Relaxed structures: LiIn5S4Se4

In LiIn5S4Se4, a fraction x of the In atoms was replaced by Al. Every composition used one cell of 14 atoms with 5 of these sites, and the atoms and the lattice relaxed.

LiIn5S4Se4 (P-42m), relaxed in HSE06 (VASP):
{"group": "P-42m", "cell": {"a": 5.701, "c": 11.691}, "sites": [["In", "1b", 0.5, 0.5, 0.5], ["In", "4m", 0, 0.5, 0.2344], ["Li", "1a", 0, 0, 0], ["S", "4n", 0.2526, 0.2526, 0.8828], ["Se", "4n", 0.2283, 0.2283, 0.3803]]}

LiIn5S4Se4 (P-42m), relaxed in PBEsol (VASP):
{"group": "P-42m", "cell": {"a": 5.641, "c": 11.433}, "sites": [["In", "1b", 0.5, 0.5, 0.5], ["In", "4m", 0, 0.5, 0.2317], ["Li", "1a", 0, 0, 0], ["S", "4n", 0.2612, 0.2612, 0.8906], ["Se", "4n", 0.2201, 0.2201, 0.3824]]}

LiAl2In3S4Se4 (P-4), relaxed in PBEsol (VASP):
{"group": "P-4", "cell": {"a": 5.471, "c": 11.407}, "sites": [["Al", "2g", 0, 0.5, 0.236], ["In", "1d", 0.5, 0.5, 0.5], ["In", "2g", 0, 0.5, 0.7703], ["Li", "1a", 0, 0, 0], ["S", "4h", 0.2408, 0.7201, 0.1182], ["Se", "4h", 0.2057, 0.2312, 0.3764]]}

LiAl2In3S4Se4 (P-4), relaxed in r2SCAN (VASP):
{"group": "P-4", "cell": {"a": 5.518, "c": 11.536}, "sites": [["Al", "2g", 0, 0.5, 0.2366], ["In", "1d", 0.5, 0.5, 0.5], ["In", "2g", 0, 0.5, 0.7703], ["Li", "1a", 0, 0, 0], ["S", "4h", 0.235, 0.7244, 0.1216], ["Se", "4h", 0.2113, 0.2377, 0.3739]]}

LiAl3In2S4Se4 (P-4), relaxed in PBEsol (VASP):
{"group": "P-4", "cell": {"a": 5.452, "c": 11.197}, "sites": [["Al", "1d", 0.5, 0.5, 0.5], ["Al", "2g", 0, 0.5, 0.2435], ["In", "2g", 0, 0.5, 0.7629], ["Li", "1a", 0, 0, 0], ["S", "4h", 0.2372, 0.7235, 0.1231], ["Se", "4h", 0.2209, 0.246, 0.3878]]}

LiAl3In2S4Se4 (P-4), relaxed in r2SCAN (VASP):
{"group": "P-4", "cell": {"a": 5.499, "c": 11.285}, "sites": [["Al", "1d", 0.5, 0.5, 0.5], ["Al", "2g", 0, 0.5, 0.2445], ["In", "2g", 0, 0.5, 0.7625], ["Li", "1a", 0, 0, 0], ["S", "4h", 0.2315, 0.7277, 0.1266], ["Se", "4h", 0.2265, 0.2525, 0.386]]}

LiAl4InS4Se4 (P-42m), relaxed in PBEsol (VASP):
{"group": "P-42m", "cell": {"a": 5.302, "c": 11.433}, "sites": [["Al", "4m", 0, 0.5, 0.2347], ["In", "1b", 0.5, 0.5, 0.5], ["Li", "1a", 0, 0, 0], ["S", "4n", 0.2599, 0.2599, 0.8732], ["Se", "4n", 0.2175, 0.2175, 0.3707]]}

LiAl4InS4Se4 (P-42m), relaxed in r2SCAN (VASP):
{"group": "P-42m", "cell": {"a": 5.332, "c": 11.55}, "sites": [["Al", "4m", 0, 0.5, 0.2349], ["In", "1b", 0.5, 0.5, 0.5], ["Li", "1a", 0, 0, 0], ["S", "4n", 0.2558, 0.2558, 0.8701], ["Se", "4n", 0.223, 0.223, 0.3682]]}

LiAl5S4Se4 (P-42m), relaxed in PBEsol (VASP):
{"group": "P-42m", "cell": {"a": 5.272, "c": 11.226}, "sites": [["Al", "1b", 0.5, 0.5, 0.5], ["Al", "4m", 0, 0.5, 0.2425], ["Li", "1a", 0, 0, 0], ["S", "4n", 0.2567, 0.2567, 0.8681], ["Se", "4n", 0.2303, 0.2303, 0.3828]]}

LiAl5S4Se4 (P-42m), relaxed in r2SCAN (VASP):
{"group": "P-42m", "cell": {"a": 5.302, "c": 11.299}, "sites": [["Al", "1b", 0.5, 0.5, 0.5], ["Al", "4m", 0, 0.5, 0.2431], ["Li", "1a", 0, 0, 0], ["S", "4n", 0.2528, 0.2528, 0.865], ["Se", "4n", 0.2359, 0.2359, 0.3809]]}
